Relaxed crystal structures

K2ThO3 (Immm), relaxed in PBE:
{"group": "Immm", "cell": {"a": 3.691, "b": 12.24, "c": 4.901}, "sites": [["Th", "2a", 0, 0, 0], ["K", "4g", 0, 0.3238, 0], ["O", "2c", 0.5, 0.5, 0], ["O", "4h", 0, 0.3815, 0.5]]}

K4Th3O8 (C2/m), relaxed in PBE:
{"group": "C2/m", "cell": {"a": 12.849, "b": 7.474, "c": 7.744, "beta": 124.91}, "sites": [["Th", "2b", 0, 0.5, 0], ["Th", "4e", 0.25, 0.25, 0], ["K", "2a", 0, 0, 0], ["K", "2d", 0, 0.5, 0.5], ["K", "4f", 0.25, 0.25, 0.5], ["O", "4i", 0.2494, 0, 0.1828], ["O", "8j", 0.966, 0.2854, 0.1754], ["O", "4i", 0.7272, 0, 0.1833]]}

Pb2Th5O12 (C2/m), relaxed in r2SCAN:
{"group": "C2/m", "cell": {"a": 17.192, "b": 3.916, "c": 10.097, "beta": 113.15}, "sites": [["Th", "2a", 0, 0, 0], ["Th", "4i", 0.2874, 0, 0.8711], ["Th", "4i", 0.429, 0, 0.2865], ["Pb", "4i", 0.1329, 0, 0.4347], ["O", "4i", 0.1475, 0, 0.1701], ["O", "4i", 0.4311, 0, 0.04], ["O", "4i", 0.5708, 0, 0.4705], ["O", "4i", 0.7128, 0, 0.9015], ["O", "4i", 0.8509, 0, 0.3077], ["O", "4i", 0.0005, 0, 0.75]]}

KLuO2 (P63/mmc), relaxed in r2SCAN:
{"group": "P6_3/mmc", "cell": {"a": 3.367, "c": 12.38}, "sites": [["Lu", "2a", 0, 0, 0], ["K", "2d", "1/3", "2/3", 0.75], ["O", "4f", "1/3", "2/3", 0.0921]]}
